Relaxed structures: amorphous SiO2/HfO2 with an oxide layer of 75% Y and 25% Yb

Each slab has the added oxide between SiO2 below and HfO2 above. Learned potentials melted, quenched and relaxed it. DFT then relaxed only its middle, for up to 12 steps.

A slab (Hf24O108Si24Y6Yb2), relaxed in r2SCAN:
164
Lattice="10.5 0 0 0 10.5 0 0 0 29" pbc="T T F"
O 2.996 5.014 5.107
O 5.246 6.572 5.447
O 5.366 3.873 5.508
Si 4.455 5.193 5.809
O 7.318 8.254 6.042
O 0.257 4.085 6.071
O 7.016 1.911 6.246
Si 1.819 4.564 6.174
O 10.146 8.079 6.396
Si 5.887 7.631 6.532
O 3.101 0.407 6.628
O 2.465 3.141 6.695
Si 5.922 2.995 6.767
O 1.563 6.036 6.838
O 4.772 8.794 6.785
Si 8.675 8.676 6.88
O 8.685 10.321 6.928
O 2.119 8.527 7.214
Si 8.118 1.306 7.28
Si 0.922 7.451 7.277
Si 3.167 1.871 7.376
O 9.255 2.443 7.391
Si 3.418 9.474 7.361
O 4.739 2.2 7.524
Si 10.026 3.853 7.524
O 4.248 5.209 7.467
O 6.521 4.073 7.859
O 9.201 5.213 7.925
O 6.17 6.789 7.905
O 8.483 7.932 8.305
Si 5.619 5.339 8.378
O 7.323 1.287 8.695
O 0.644 3.569 8.678
O 2.486 1.594 8.831
Si 9.276 6.598 8.824
O 0.328 7.123 8.77
O 3.622 9.763 8.963
Si 1.853 2.936 9.521
O 3.082 3.951 9.544
O 5.118 5.398 9.93
O 8.73 3.257 10.02
Si 8.169 1.712 10.113
O 1.233 9.709 10.107
O 8.673 6.071 10.244
O 9.374 0.61 10.337
Si 2.856 9.725 10.346
Si 3.659 4.999 10.633
O 1.424 2.534 11.02
Si 8.839 4.578 11.012
O 2.514 6.034 10.984
Si 10.477 10.129 11.078
O 3.399 8.436 11.152
O 3.171 0.532 11.255
O 7.312 1.769 11.524
O 9.844 8.746 11.584
O 10.235 4.747 11.74
Si 2.012 1.383 11.984
O 3.95 4.138 11.99
O 7.517 4.376 11.995
Y 0.722 6.633 11.954
O 5.982 8.759 12.002
O 0.719 0.451 12.326
Si 4.503 8.273 12.343
Si 7.106 2.944 12.667
Y 7.95 8.44 12.813
O 4.597 6.787 13.05
O 5.575 2.692 13.242
O 2.807 2.044 13.256
Si 4.019 3.224 13.277
O 9.545 6.903 13.535
O 3.748 9.169 13.505
O 7.928 2.826 14.073
O 1.446 6.522 14.255
O 7.962 9.937 14.365
O 7.163 7.358 14.611
O 3.637 3.8 14.739
Si 10.489 7.035 14.838
Hf 5.273 6.835 14.902
O 4.661 0.668 14.987
Si 3.96 9.689 15.001
Y 6.794 1.064 15.16
O 10.275 8.512 15.491
Y 2.82 1.73 15.747
O 2.53 9.974 15.716
Y 8.02 4.34 15.829
Yb 2.128 5.054 15.763
O 5.017 8.688 15.753
O 1.078 3.019 15.985
O 10.192 5.919 16.048
Yb 8.072 8.625 16.048
O 6.301 5.571 16.197
O 3.855 6.231 16.221
O 6.68 2.767 16.594
O 7.002 10.25 16.968
Y 0.798 9.603 17.248
O 1.864 1.146 17.627
O 1.51 7.562 17.733
O 9.715 0.955 17.772
O 9.244 4.132 17.758
O 4.544 0.957 17.926
Hf 0.447 2.642 17.9
O 4.025 4.176 17.851
O 1.392 4.643 17.867
Hf 5.121 6.085 17.875
O 9.368 7.972 17.878
O 6.669 7.621 18.147
O 4.188 7.955 18.14
Hf 5.522 2.812 18.248
Hf 0.116 6.228 18.185
Hf 5.523 9.506 18.2
O 6.462 4.712 18.763
O 1.839 9.679 19.295
Hf 8.489 0.783 19.38
Hf 2.988 0.899 19.396
O 7.115 2.307 19.354
Hf 2.707 7.866 19.448
O 1.732 2.662 19.532
Hf 8.198 4.112 19.48
Hf 2.742 4.433 19.487
Hf 8.189 8.067 19.464
O 7.029 9.783 19.529
O 4.167 6.03 19.816
O 9.163 6.078 19.759
O 1.514 6.156 19.817
O 4.268 2.637 19.946
O 9.575 2.578 19.894
O 4.314 9.751 19.926
O 9.506 9.595 19.952
O 8.332 0.873 21.544
O 8.333 4.35 21.545
O 3.094 7.861 21.55
O 8.345 7.861 21.54
O 3.081 0.872 21.555
O 3.082 4.351 21.553
O 5.61 0.863 21.75
O 5.611 4.356 21.749
O 0.373 7.859 21.741
O 5.621 7.86 21.738
O 0.362 0.863 21.75
O 0.362 4.356 21.751
Hf 4.494 2.61 22.041
Hf 9.745 2.609 22.034
Hf 4.506 6.109 22.032
Hf 9.758 6.107 22.027
Hf 4.505 9.61 22.034
Hf 9.758 9.61 22.026
Hf 1.836 0.861 23.141
Hf 7.089 0.862 23.133
Hf 1.837 4.356 23.14
Hf 7.089 4.356 23.133
Hf 1.843 7.858 23.134
Hf 7.095 7.859 23.126
O 3.132 2.612 23.522
O 8.382 2.611 23.513
O 3.14 6.108 23.504
O 8.39 6.108 23.496
O 3.139 9.612 23.506
O 8.39 9.612 23.495
O 0.688 2.609 23.564
O 5.94 2.611 23.562
O 0.699 6.112 23.558
O 5.95 6.114 23.554
O 0.698 9.606 23.557
O 5.951 9.607 23.556

A slab (Hf24O108Si24Y6Yb2), relaxed in r2SCAN:
164
Lattice="10.5 0 0 0 10.5 0 0 0 29" pbc="T T F"
O 10.183 8.895 5.19
O 0.717 1.18 5.413
O 10.373 3.712 5.539
O 9.416 6.224 5.462
O 7.665 4.291 5.811
O 4.187 0.811 5.908
Si 0.645 10.102 5.885
O 5.076 3.48 5.953
Si 9.2 7.764 5.956
O 7.568 8.087 6.01
O 2.205 9.547 6.041
O 2.51 2.918 6.09
Si 9.216 4.729 6.115
Si 0.905 2.618 6.216
O 4.89 8.663 6.363
Si 3.995 2.358 6.482
O 5.842 6.102 6.521
Si 6.223 4.49 6.559
Si 3.746 9.859 6.582
Si 6.169 7.696 6.819
O 10.27 10.38 7.219
O 9.73 7.758 7.491
O 9.373 4.705 7.745
O 0.59 2.769 7.836
O 4.166 2.169 8.102
O 6.368 3.982 8.087
Si 9.988 9.17 8.232
O 3.679 10.112 8.202
O 6.127 0.39 8.384
O 6.428 7.874 8.442
Si 10.389 3.931 8.758
Si 4.596 0.791 8.865
O 0.977 9.071 8.853
O 8.571 9.499 8.91
Si 6.915 9.454 8.955
O 0.937 4.837 9.582
Si 6.333 4.038 9.71
O 9.456 3.278 9.864
O 4.789 4.123 10.143
Si 1.474 8.55 10.33
O 4.17 1.087 10.413
O 7.043 2.692 10.437
O 6.97 5.377 10.363
O 6.324 9.538 10.444
O 9.371 6.09 10.59
O 3.079 8.477 10.625
O 9.216 0.902 10.821
O 1.4 1.287 10.783
O 1.154 7.063 10.826
Si 8.61 2.431 10.906
Si 0.395 5.659 10.887
Si 2.884 1.578 11.394
Si 7.98 6.123 11.38
O 0.602 9.44 11.402
Si 0.15 0.535 11.523
O 2.937 3.195 11.6
Si 4.094 4.335 11.598
O 7.633 7.689 11.627
O 3.447 5.844 11.688
Si 6.402 8.703 11.813
Si 3.51 7.468 11.88
O 5.114 7.731 12.117
O 0.473 4.947 12.325
O 8.892 2.9 12.412
O 3.245 0.826 12.761
O 5.157 3.986 12.777
O 8.044 5.418 12.842
Y 5.438 1.397 13.038
O 6.286 9.814 12.965
O 0.089 0.707 13.097
O 2.812 8.051 13.231
Hf 9.668 4.243 13.655
Y 1.018 9.311 13.975
O 9.264 9.076 14.124
O 7.164 1.838 14.29
Y 6.169 5.279 14.348
O 6.853 7.541 14.541
Y 4.864 8.707 14.51
O 4.263 6.361 14.844
Y 9.154 0.983 14.864
O 10.39 2.864 14.904
O 4.939 0.651 15.018
O 0.293 5.609 15.087
Si 8.157 8.366 15.055
O 8.344 4.871 15.377
Hf 2.424 6.195 15.547
O 0.782 0.283 15.657
O 1.446 7.955 15.716
O 5.502 3.667 15.75
O 2.745 4.112 15.94
Hf 6.209 1.79 16.049
Si 9.492 5.855 16.034
O 7.59 9.586 16.006
O 8.976 7.385 16.104
Yb 1.486 2.313 16.211
O 3.928 8.897 16.35
O 8.126 2.059 16.73
Hf 4.304 4.383 17.35
Y 1.174 9.387 17.407
O 3.038 6.112 17.452
O 2.767 0.629 17.611
O 9.583 5.324 17.574
O 6.11 5.556 17.602
O 6.112 0.391 17.737
Yb 7.762 3.996 17.72
O 9.572 10.224 17.919
Hf 7.706 9.436 18.047
Hf 4.325 9.705 18.014
O 5.776 2.971 18.093
O 0.628 2.294 18.204
O 3.209 3.306 18.596
O 0.634 7.613 18.627
O 5.85 8.462 18.576
O 8.198 7.739 18.933
O 2.97 8.617 18.956
Hf 9.686 1.298 19.168
Hf 2.486 1.649 19.292
Hf 9.727 6.434 19.302
Hf 6.268 6.629 19.254
Hf 2.483 6.734 19.286
Hf 6.325 1.603 19.391
O 8.113 2.626 19.358
O 4.396 5.806 19.736
O 7.796 0.127 19.76
O 0.906 0.357 19.847
O 4.383 0.636 19.753
O 7.865 5.376 19.762
O 0.943 5.446 19.865
O 2.643 1.471 21.427
O 6.143 1.468 21.428
O 9.649 1.473 21.429
O 2.642 6.72 21.426
O 6.146 6.717 21.424
O 9.654 6.722 21.427
O 2.64 4.193 21.624
O 6.142 4.19 21.621
O 9.643 4.193 21.621
O 2.644 9.443 21.627
O 6.143 9.441 21.621
O 9.645 9.443 21.626
Hf 0.894 0.058 21.914
Hf 4.393 0.057 21.913
Hf 7.893 0.055 21.913
Hf 0.892 5.31 21.91
Hf 4.391 5.305 21.906
Hf 7.892 5.305 21.908
Hf 2.639 2.72 23.013
Hf 6.14 2.719 23.012
Hf 9.643 2.722 23.013
Hf 2.644 7.969 23.013
Hf 6.143 7.967 23.011
Hf 9.646 7.971 23.015
O 0.893 1.429 23.386
O 4.391 1.423 23.386
O 7.889 1.424 23.384
O 0.889 3.871 23.439
O 4.391 3.865 23.434
O 7.891 3.866 23.435
O 0.893 6.676 23.387
O 4.394 6.672 23.38
O 7.894 6.674 23.38
O 0.895 9.119 23.443
O 4.395 9.114 23.438
O 7.891 9.115 23.439

A slab (Hf24O108Si24Y6Yb2), relaxed in r2SCAN:
164
Lattice="10.5 0 0 0 10.5 0 0 0 29" pbc="T T F"
O 1.71 0.561 5.101
O 2.025 3.406 5.229
O 8.828 3.955 5.54
O 2.77 6.049 5.491
O 9.518 6.581 5.481
O 4.935 7.755 5.604
O 2.35 8.626 5.609
O 10.242 9.147 5.575
Si 1.447 2 5.822
O 10.325 1.927 5.945
Si 1.227 9.735 5.944
O 7.623 1.511 6.049
Si 3.375 7.465 6.059
Si 2.111 4.739 6.205
O 7.717 8.217 6.155
Si 8.882 2.516 6.316
Si 9.522 5.212 6.323
Si 9.323 7.994 6.263
Si 6.15 8.318 6.575
O 0.576 4.932 6.703
O 5.924 9.937 6.668
Si 6.875 0.625 7.216
O 2.175 1.933 7.279
O 3.033 4.495 7.5
O 1.116 10.161 7.534
O 8.635 5.38 7.691
O 3.365 7.484 7.685
O 9.944 7.774 7.769
O 8.842 2.826 7.914
O 5.944 7.46 7.955
O 8.086 10.448 8.061
O 5.98 1.523 8.208
Si 1.67 0.915 8.431
Si 8.258 4.146 8.666
Si 4.543 7.228 8.774
O 6.67 3.954 8.889
O 3.133 0.251 9.135
Si 3.238 4.465 9.075
Si 5.7 2.694 9.296
O 4.168 3.177 9.341
Si 9.321 7.487 9.328
O 0.722 1.753 9.427
O 4.174 5.783 9.471
O 6.074 10.074 9.745
Si 7.76 10.182 9.679
O 9.49 3.999 9.812
O 1.764 4.233 9.754
O 8.339 6.282 9.83
O 4.279 8.362 9.912
O 8.394 8.716 9.884
Si 4.402 9.995 9.916
Si 0.444 3.282 10.058
O 0.166 7.486 10.276
O 8.456 0.678 10.724
O 5.936 2.197 10.821
O 4.284 0.053 11.453
O 0.332 2.988 11.625
Y 7.552 6.314 11.854
Si 0.269 7.505 11.906
Si 5.206 1.354 12.016
Y 9.816 1.176 12.347
O 1.589 6.582 12.378
O 9.614 6.5 12.523
O 0.298 9.018 12.498
O 4.08 2.282 12.722
O 6.234 0.588 12.944
O 1.646 1.103 13.015
O 6.974 7.91 13.055
O 3.395 8.336 13.119
Yb 5.395 9.169 13.231
Y 0.047 4.504 13.275
Si 2.652 2.275 13.511
O 2.082 3.777 13.573
Si 2.614 6.997 13.611
O 9.214 2.764 13.725
O 7.259 5.23 13.676
Yb 1.769 9.683 13.973
O 3.428 5.828 14.28
O 1.571 7.648 14.742
Y 7.514 3.48 14.892
O 2.892 2.139 15.136
Y 7.297 7.01 15.181
O 5.414 8.354 15.212
O 6.183 1.885 15.287
O 0.616 5.102 15.309
O 0.587 10.46 15.548
Hf 2.798 4.409 15.621
O 3.233 9.923 15.683
O 9.276 7.928 15.87
O 7.991 0.052 16.076
Hf 0.474 6.871 16.224
O 8.122 5.132 16.259
Si 4.518 9.126 16.344
Si 6.614 0.871 16.436
O 4.607 4.803 16.404
Hf 2.027 1.042 16.705
Hf 9.645 9.862 16.87
O 5.516 10.276 16.898
O 2.258 5.942 17.008
O 2.341 2.988 17.374
O 4.111 8.078 17.536
O 6.957 1.814 17.704
O 6.739 6.987 17.696
O 0.625 8.543 17.729
O 0.067 1.067 17.76
Hf 4.932 5.848 18.052
O 10.233 6.13 18.132
Hf 8.2 5.418 18.187
O 3.078 0.597 18.292
O 6.392 4.58 18.743
O 8.688 9.099 18.695
Hf 1.755 5.386 18.827
O 8.821 3.688 18.875
O 3.599 4.664 19.089
Hf 3.075 2.53 19.313
Hf 10.212 2.261 19.389
Hf 6.859 2.679 19.404
Hf 10.144 7.843 19.364
Hf 6.761 8.253 19.426
O 1.081 3.764 19.529
Y 3.571 9.129 19.47
O 5.538 9.683 19.614
O 4.972 2.038 19.861
O 8.431 6.784 19.889
O 1.521 7.023 19.929
O 5.103 7.006 19.851
O 1.5 1.407 20.029
O 8.456 1.475 20.004
O 3.245 2.841 21.564
O 6.746 2.848 21.57
O 10.239 2.845 21.558
O 3.254 8.089 21.56
O 6.761 8.096 21.564
O 10.244 8.091 21.555
O 10.247 0.317 21.749
O 3.252 0.314 21.752
O 6.75 0.318 21.759
O 3.25 5.562 21.76
O 6.75 5.569 21.767
O 10.249 5.563 21.756
Hf 1.498 1.429 22.038
Hf 8.498 1.437 22.044
Hf 1.499 6.675 22.042
Hf 5.001 6.68 22.049
Hf 8.503 6.684 22.046
Hf 5.001 1.432 22.05
Hf 10.246 4.092 23.148
Hf 3.252 9.343 23.142
Hf 6.755 9.346 23.148
Hf 10.25 9.345 23.138
Hf 3.246 4.091 23.152
Hf 6.747 4.098 23.156
O 1.491 2.795 23.513
O 4.993 2.798 23.526
O 8.499 2.803 23.522
O 1.5 8.048 23.508
O 5.005 8.049 23.519
O 8.51 8.052 23.521
O 1.497 5.239 23.576
O 4.995 5.242 23.58
O 8.5 5.246 23.577
O 1.501 10.489 23.563
O 5 10.489 23.572
O 8.503 10.496 23.57

A slab (Hf24O108Si24Y6Yb2), relaxed in r2SCAN:
164
Lattice="10.5 0 0 0 10.5 0 0 0 29" pbc="T T F"
O 8.546 9.016 5.051
O 9.991 1.163 5.248
O 8.214 6.169 5.28
O 1.482 3.083 5.676
O 9.409 3.753 5.693
Si 7.879 7.685 5.814
Si 9.007 10.452 5.802
O 6.736 4.058 5.876
O 7.59 0.715 6.019
Si 10.462 2.546 6.037
O 2.165 5.665 5.96
O 6.249 7.796 5.969
Si 8.198 4.75 6.123
O 4.088 3.887 6.297
O 3.49 7.952 6.263
Si 2.477 4.132 6.444
O 5.176 10.099 6.485
Si 4.969 8.501 6.707
Si 5.566 3.624 6.925
Si 2.273 7.023 6.858
O 0.841 7.789 6.907
Si 6.334 0.602 7.037
O 9.816 9.944 7.127
O 5.664 2.043 7.238
O 8.616 7.689 7.252
O 10.492 2.224 7.619
Si 10.016 8.405 7.628
O 8.33 4.993 7.74
O 2.137 4.033 8.029
O 5.89 4.426 8.324
O 4.992 8.235 8.296
O 6.987 0.029 8.402
O 2.608 6.528 8.383
Si 7.31 4.896 9.004
O 0.161 8.236 9.139
Si 0.116 1.803 9.163
O 0.434 5.683 9.341
O 9.229 1.089 9.405
Si 1.378 4.354 9.415
O 6.912 6.45 9.423
Si 1.28 7.06 9.383
Si 5.591 7.409 9.648
Si 7.898 0.293 9.707
O 1.262 0.865 9.816
O 0.346 3.232 9.897
O 7.614 3.876 10.195
O 4.501 6.418 10.357
O 8.291 9.387 10.412
O 2.48 4.62 10.598
O 7.149 1.289 10.712
O 2.06 7.23 10.795
O 5.934 8.518 10.802
Si 6.804 2.805 11.144
O 5.185 2.887 11.069
Si 3.176 5.986 11.158
Si 1.512 0.914 11.462
Si 7.336 8.828 11.625
O 2.737 2.032 11.685
O 1.929 9.99 11.976
Si 4.287 2.091 12.217
O 0.36 1.745 12.298
O 7.74 7.421 12.352
O 4.801 0.667 12.664
O 7.317 2.971 12.654
O 3.119 6.004 12.748
O 7.322 9.979 12.742
Y 2.348 8.201 12.98
Y 8.878 1.262 13.324
Y 1.688 3.422 13.339
O 4.188 3.14 13.471
Si 7.42 6.823 13.833
O 10.219 3.973 13.89
O 6.114 5.834 13.931
O 0.651 7.819 14.058
O 9.943 10.198 14.059
Yb 6.098 3.765 14.292
Y 5.727 10.168 14.292
O 8.683 6.055 14.445
O 3.783 8.614 14.641
O 6.883 8.03 14.814
Si 0.099 9.05 14.93
O 7.125 1.263 14.974
Si 9.303 4.657 15.014
O 2.022 2.812 15.316
O 8.036 3.655 15.353
O 4.384 0.95 15.656
Y 4.924 6.955 15.679
O 1.389 9.534 15.893
O 4.943 4.193 16.12
O 9.567 8.579 16.101
O 9.75 1.498 16.264
Hf 3.571 2.582 16.433
O 10.027 4.944 16.434
Hf 3.397 9.786 16.415
Hf 7.904 1.95 16.64
O 5.299 8.984 16.622
Y 7.569 8.571 16.918
O 2.603 0.972 17.484
Hf 0.621 1.66 17.647
O 4.016 6.34 17.585
O 7.347 0.232 17.739
O 6.721 6.533 17.761
Yb 0.403 8.557 17.808
O 7.027 3.366 17.894
O 1.701 3.476 17.915
O 1.225 6.581 18.014
O 2.821 8.762 18.054
Hf 0.22 4.879 18.246
Hf 5.372 4.862 18.195
O 4.301 3.063 18.363
O 9.701 2.813 18.63
O 8.994 7.971 18.59
O 0.516 10.483 18.63
O 4.451 0.077 19.244
Hf 2.788 6.824 19.237
O 9.137 5.241 19.419
Hf 7.776 6.811 19.533
Hf 2.49 10.327 19.51
Hf 6.334 10.476 19.451
Hf 8.05 3.436 19.604
Hf 2.847 3.505 19.649
O 4.039 5.207 19.738
O 1.844 1.723 20.035
O 6.678 5 19.986
O 1.524 5.074 20.002
O 6.683 8.564 20.004
O 6.896 1.751 20.113
O 1.691 8.498 20.101
O 2.8 3.369 21.687
O 8.05 3.37 21.694
O 2.802 6.867 21.686
O 8.052 6.866 21.693
O 2.801 10.365 21.685
O 8.053 10.367 21.694
O 0.272 3.372 21.882
O 5.524 3.373 21.885
O 0.274 6.871 21.884
O 5.526 6.873 21.887
O 0.273 10.372 21.885
O 5.525 10.374 21.885
Hf 1.387 1.623 22.17
Hf 6.639 1.623 22.177
Hf 1.388 5.122 22.17
Hf 6.64 5.123 22.179
Hf 1.389 8.622 22.17
Hf 6.641 8.623 22.178
Hf 4.053 3.372 23.271
Hf 9.305 3.371 23.276
Hf 4.053 6.872 23.272
Hf 9.305 6.871 23.276
Hf 4.052 10.371 23.27
Hf 9.305 10.371 23.277
O 2.758 1.62 23.641
O 8.009 1.623 23.65
O 2.76 5.123 23.642
O 2.759 8.62 23.643
O 5.199 1.622 23.698
O 10.451 1.623 23.698
O 5.199 5.121 23.699
O 8.01 5.123 23.652
O 10.452 5.121 23.697
O 5.199 8.624 23.698
O 8.011 8.619 23.651
O 10.451 8.623 23.697

A slab (Hf24O108Si24Y6Yb2), relaxed in r2SCAN:
164
Lattice="10.5 0 0 0 10.5 0 0 0 29" pbc="T T F"
O 1.194 2.421 5.046
O 9.444 0.815 5.406
O 1.853 4.984 5.429
O 3.773 2.955 5.472
O 1.628 7.661 5.524
O 5.391 8.342 5.68
O 7.312 9.922 5.705
O 5.031 0.62 5.82
Si 2.246 3.444 5.764
O 3.962 6.274 5.75
O 1.341 10.381 5.825
Si 0.433 1.247 5.868
O 9.752 8.802 5.995
Si 2.404 6.354 6.119
O 6.418 5.698 6.251
Si 0.856 8.887 6.263
Si 5.823 9.786 6.294
Si 8.786 10.09 6.258
Si 4.861 2.137 6.379
O 6.269 3.005 6.391
Si 5.295 6.881 6.394
Si 6.443 4.4 7.243
O 0.125 1.775 7.372
O 2.088 3.343 7.363
O 2.34 6.485 7.748
O 4.353 1.982 7.93
O 1.108 8.76 7.86
O 5.719 9.681 7.923
O 8.699 10.322 7.873
O 5.27 7.155 7.996
O 5.158 4.375 8.239
O 7.704 4.504 8.274
Si 0.986 2.712 8.352
Si 1.553 7.498 8.762
Si 5.941 8.342 8.851
Si 4.456 3.175 9.041
O 0.121 3.906 8.999
O 7.511 8.39 9.256
Si 8.158 9.909 9.319
O 0.365 6.625 9.377
O 1.542 1.706 9.484
O 6.988 0.49 9.566
O 3.197 3.874 9.761
Si 7.869 4.396 9.931
Si 0.158 5.156 9.99
O 2.481 7.997 9.96
O 7.98 2.788 10.243
O 5.013 8.574 10.195
O 5.345 2.53 10.26
O 9.133 5.273 10.432
Si 6.764 1.75 10.485
O 9.186 10.015 10.546
O 3.101 10.447 10.705
Si 1.983 1.089 10.911
Si 3.534 8.842 10.886
O 6.823 4.941 11.042
O 1.204 4.768 11.154
Si 2.625 3.99 11.289
O 2.616 2.372 11.736
O 0.7 0.638 11.776
O 6.543 1.155 11.964
Si 9.883 10.219 12.014
O 3.541 4.628 12.398
O 3.376 8.494 12.44
O 10.388 8.814 12.586
Si 7.268 4.961 12.677
O 8.854 4.477 12.935
O 8.835 0.461 13.081
Y 4.784 2.598 13.078
O 7.354 6.525 13.134
Yb 9.482 7.012 13.209
Si 7.162 0.4 13.307
O 6.228 4.059 13.424
O 6.898 9.367 13.627
O 0.5 5.61 13.862
O 0.395 2.903 14.013
Si 10.011 4.257 14.144
O 3.275 0.66 14.255
O 6.351 1.339 14.351
Y 2.451 9.12 14.359
Y 2.807 5.225 14.515
Yb 6.062 7.585 14.594
O 3.56 3.135 14.677
Hf 1.93 2.018 15.072
O 9.511 7.883 15.068
O 4.457 6.351 15.199
O 9.34 4.652 15.54
O 4.37 8.92 15.486
O 0.918 0.096 15.56
O 2.067 7.138 15.806
Y 9.147 9.815 15.818
Y 5.008 0.515 15.871
O 1.656 4.028 16.086
Y 10.448 6.325 16.383
O 6.904 7.369 16.439
O 7.132 10.339 16.613
Hf 3.853 7.417 16.887
O 2.513 1.671 16.979
O 2.667 9.06 17.652
O 10.18 9.504 17.711
Hf 1.45 0.095 17.757
O 5.045 5.893 17.824
O 5.142 1.287 17.93
Hf 1.399 3.457 17.93
O 0.178 1.841 18.01
O 0.407 5.127 18.155
O 9.113 7.059 18.174
O 5.164 8.712 18.164
Hf 6.868 6.945 18.344
Hf 6.587 10.385 18.523
O 2.993 3.607 19.084
O 7.66 5.261 19.139
O 3.112 7.039 19.121
O 7.84 1.239 19.162
O 7.597 8.765 19.268
O 2.727 0.342 19.444
Hf 9.55 8.659 19.469
Hf 4.181 1.906 19.575
Hf 4.3 5.391 19.588
Hf 9.528 5.427 19.585
Hf 3.753 8.96 19.565
Hf 9.581 1.708 19.701
O 5.235 0.029 20.145
O 5.261 3.538 20.14
O 10.393 3.538 20.08
O -0.001 10.478 20.079
O 5.536 6.921 20.161
O 0.048 7.092 20.204
O 4.108 1.796 21.757
O 9.358 1.797 21.755
O 4.107 5.299 21.755
O 9.357 5.299 21.754
O 4.107 8.797 21.754
O 9.357 8.8 21.753
O 1.386 1.79 21.951
O 6.636 1.792 21.952
O 1.386 5.289 21.951
O 6.636 5.289 21.953
O 1.386 8.79 21.951
O 6.635 8.79 21.95
Hf 0.272 0.04 22.24
Hf 5.522 0.04 22.239
Hf 0.273 3.54 22.239
Hf 5.523 3.542 22.24
Hf 0.273 7.04 22.237
Hf 5.523 7.04 22.239
Hf 2.858 1.789 23.341
Hf 8.11 1.791 23.341
Hf 2.858 5.29 23.34
Hf 8.109 5.29 23.339
Hf 2.859 8.789 23.339
Hf 8.109 8.79 23.34
O 4.154 0.042 23.711
O 9.404 0.045 23.713
O 4.154 3.544 23.712
O 9.404 3.546 23.709
O 4.154 7.045 23.712
O 9.405 7.045 23.71
O 1.714 0.039 23.765
O 6.964 0.04 23.764
O 1.713 3.539 23.765
O 6.963 3.54 23.768
O 1.713 7.039 23.763
O 6.964 7.04 23.765

A slab (Hf24O108Si24Y6Yb2), relaxed in r2SCAN:
164
Lattice="10.5 0 0 0 10.5 0 0 0 29" pbc="T T F"
O 4.05 3.231 5.221
O 6.595 4.036 5.293
O 1.349 4.02 5.473
O 7.47 6.649 5.484
O 6.12 1.372 5.63
O 5.039 7.69 5.639
O 3.249 5.728 5.703
Si 5.555 2.891 5.805
O 6.96 9.418 5.84
O 9.084 4.483 5.892
Si 2.902 4.169 5.953
Si 7.578 5.099 6.057
Si 6.583 7.89 6.12
O 8.576 0.774 6.312
Si 0.034 3.964 6.457
Si 3.808 7.034 6.467
Si 7.029 0.372 6.566
O 2.605 8.134 6.577
O 0.008 2.388 6.845
O 0.534 10.145 6.809
Si 9.966 0.881 7.122
O 5.448 2.96 7.412
O 2.979 3.756 7.544
Si 1.488 8.949 7.463
O 0.316 5.029 7.649
O 6.995 5.216 7.593
O 6.71 7.757 7.744
O 4.504 6.445 7.841
O 0.514 7.755 8.019
O 6.599 0.377 8.191
Si 6.077 6.374 8.311
Si 4.164 3.02 8.368
O 2.411 9.719 8.549
O 9.461 0.794 8.651
Si 0.559 6.25 8.66
O 3.743 1.508 8.777
O 2.034 6.062 9.304
Si 2.638 0.546 9.458
O 1.29 1.412 9.634
O 4.542 3.831 9.722
Si 6.442 10.263 9.69
O 9.957 6.151 9.836
O 6.117 6.425 9.919
O 5.457 8.977 9.893
Si 10.233 1.165 10.045
O 7.881 9.774 10.204
O 5.797 0.863 10.718
O 9.562 2.399 10.791
Si 2.576 6.279 10.802
Si 5.364 7.612 10.769
O 3.191 0.119 10.942
O 3.766 7.335 10.867
O 10.268 10.351 11.048
Si 10.143 6.697 11.349
Si 4.344 3.94 11.352
O 2.958 4.873 11.504
O 9.262 8.002 11.517
Si 8.877 9.581 11.466
O 1.286 6.973 11.61
Si 4.474 0.865 11.707
O 4.081 2.428 11.904
O 5.54 4.654 12.125
O 5.971 7.655 12.265
O 9.88 5.507 12.399
Y 9.002 3.517 12.469
O 8.206 10.127 12.794
O 4.692 10.491 13.041
Y 2.01 9.29 13.363
Yb 6.34 5.854 13.668
Y 6.466 9.26 13.714
O 1.901 1.031 13.782
O 2.874 7.313 13.9
O 0.169 8.147 13.923
Y 1.194 5.928 13.996
O 0.015 3.183 14.057
O 2.507 3.775 14.102
O 7.756 4.333 14.056
O 7.889 7.464 14.238
Si 1.498 2.505 14.337
Si 9.353 7.814 14.874
O 4.804 5.625 15.167
O 2.818 9.368 15.392
O 8.41 1.659 15.531
O 5.403 8.537 15.488
O 9.928 6.388 15.571
O 4.506 2.295 15.681
O 9.04 9.325 15.65
Y 8.986 3.893 15.754
Hf 3.653 4.117 15.845
Hf 3.658 7.476 15.788
O 2.206 5.643 15.919
Hf 3.297 0.691 15.998
O 1.721 2.202 15.952
Si 8.901 0.333 16.313
O 4.84 0.238 17.274
O 10.112 0.755 17.325
O 7.691 0.153 17.475
Y 6.168 2.11 17.548
O 10.399 3.85 17.549
O 5.029 4.127 17.53
O 7.656 4.076 17.519
O 4.887 7.107 17.564
O 2.371 7.396 17.605
Yb 6.19 8.956 17.584
O 2.491 3.887 17.71
O 7.549 7.254 17.745
O 2.38 0.599 17.751
Hf 1.278 5.669 17.838
Hf 1.07 2.165 18.044
Hf 6.271 5.665 18.167
O 10.088 5.97 18.879
O 9.999 9.123 19.032
Hf 3.702 0.236 19.244
Hf 8.971 0.288 19.23
O 4.781 2.077 19.221
Hf 8.912 3.822 19.187
Hf 3.6 7.473 19.24
Hf 8.879 7.541 19.247
O 4.871 9.081 19.25
Hf 3.793 3.85 19.295
O 10.107 2.115 19.452
O 7.598 2.221 19.5
O 2.29 5.636 19.606
O 4.88 5.622 19.611
O 2.281 2.258 19.712
O 7.614 5.528 19.712
O 7.559 9.222 19.694
O 2.443 9.153 19.763
O 3.494 0.407 21.329
O 8.743 0.407 21.322
O 3.491 3.903 21.33
O 8.741 3.904 21.325
O 3.489 7.401 21.323
O 8.739 7.403 21.318
O 0.964 0.406 21.523
O 6.211 0.402 21.52
O 0.961 3.904 21.524
O 6.21 3.901 21.522
O 0.958 7.404 21.513
O 6.209 7.403 21.512
Hf 2.078 2.156 21.814
Hf 7.327 2.153 21.807
Hf 2.075 5.655 21.807
Hf 7.325 5.653 21.801
Hf 2.075 9.153 21.805
Hf 7.325 9.152 21.799
Hf 4.739 0.4 22.914
Hf 9.989 0.403 22.91
Hf 4.739 3.902 22.915
Hf 9.986 3.904 22.913
Hf 4.738 7.401 22.907
Hf 9.986 7.403 22.905
O 0.632 2.154 23.337
O 3.441 2.156 23.293
O 5.884 2.15 23.334
O 8.689 2.156 23.285
O 0.631 5.656 23.331
O 3.439 5.656 23.285
O 5.883 5.654 23.329
O 8.688 5.659 23.28
O 5.884 9.149 23.33
O 0.633 9.15 23.33
O 3.441 9.152 23.28
O 8.69 9.154 23.275
